Relaxed point defects in HgCd2Te3 (Cc)

Each is one defect in a periodic cell, named by the atoms that it adds and removes. Nearby atoms may have rearranged, and its site needn't be the most stable one. Unless it was free, the lattice is the bulk crystal's, which may come from another functional.

One interstitial Cu atom (Cd16CuHg8Te24), relaxed in r2SCAN+rVV10 with the lattice free:
49
Lattice="-6.7142 -6.9912 7.5644 -6.6833 6.9485 7.5526 -9.2621 20.8952 -7.5226" pbc="T T T"
Hg -10.649 19.678 -3.753
Hg -6.667 12.736 -3.693
Te -7.964 15.087 -2.812
Te -11.967 17.371 -2.784
Te -11.901 22.04 -2.811
Cd -7.971 10.393 0.042
Cd -11.979 12.724 0.046
Cd -11.951 17.367 0.037
Cd -15.948 19.696 0.046
Cd -15.903 24.314 0.056
Hg -16.004 15.023 0.256
Te -5.294 5.86 0.912
Te -9.261 8.069 1.041
Te -13.279 10.417 1.01
Te -9.306 12.709 0.959
Te -13.274 15.051 0.976
Te -13.297 19.642 1.015
Cu -7.102 7.164 2.338
Cd -5.315 1.12 3.825
Cd -9.345 3.473 3.803
Cd -13.352 10.414 3.836
Hg -9.3 12.776 3.793
Cd -13.328 15.062 3.803
Cd -17.328 17.382 3.814
Cd -17.317 22.03 3.811
Hg -5.313 5.713 3.859
Cd -9.425 8.136 3.912
Te -6.662 -1.184 4.747
Te -6.681 3.417 4.748
Te -14.669 12.748 4.729
Te -10.65 15.095 4.699
Te -10.682 5.77 4.76
Te -6.688 8.142 4.75
Te -10.689 10.479 4.776
Te -14.669 17.351 4.77
Te -18.629 19.707 4.768
Hg -10.64 1.221 7.528
Cd -14.686 12.661 7.522
Cd -10.708 5.793 7.579
Hg -14.718 8.04 7.58
Cd -10.709 10.351 7.598
Hg -18.781 14.975 7.583
Te -8.069 -3.483 8.509
Te -7.994 1.12 8.513
Te -12.019 3.476 8.524
Te -8.035 5.706 8.487
Te -12.041 8.08 8.549
Te -15.999 10.392 8.532
Cd -12.049 3.445 11.345
